Relaxed crystal structures

Sr2HfReO6 (I4/m), relaxed in r2SCAN:
{"group": "I4/m", "cell": {"a": 5.682, "c": 8.141}, "sites": [["Sr", "4d", 0, 0.5, 0.25], ["Hf", "2a", 0, 0, 0], ["Re", "2b", 0, 0, 0.5], ["O", "4e", 0, 0, 0.2532], ["O", "8h", 0.2095, 0.2967, 0]]}

Sr2CuSbO6 (I4/m), relaxed in r2SCAN:
{"group": "I4/m", "cell": {"a": 5.537, "c": 7.968}, "sites": [["Sr", "4d", 0, 0.5, 0.25], ["Cu", "2a", 0, 0, 0], ["Sb", "2b", 0, 0, 0.5], ["O", "4e", 0, 0, 0.251], ["O", "8h", 0.2115, 0.2899, 0]]}

Sr2TaMoO6 (I4/m), relaxed in HSE06:
{"group": "I4/m", "cell": {"a": 5.659, "c": 8.11}, "sites": [["Sr", "4d", 0, 0.5, 0.25], ["Ta", "2a", 0, 0, 0], ["Mo", "2b", 0, 0, 0.5], ["O", "4e", 0, 0, 0.2439], ["O", "8h", 0.1996, 0.2868, 0]]}

Sr2TaMoO6 (P4/mbm), relaxed in r2SCAN:
{"group": "P4/mbm", "cell": {"a": 5.666, "c": 8.075}, "sites": [["Sr", "4f", 0, 0.5, 0.2299], ["Mo", "2a", 0, 0, 0], ["Ta", "2b", 0, 0, 0.5], ["O", "4e", 0, 0, 0.2582], ["O", "4g", 0.2339, 0.7339, 0], ["O", "4h", 0.2861, 0.7861, 0.5]]}
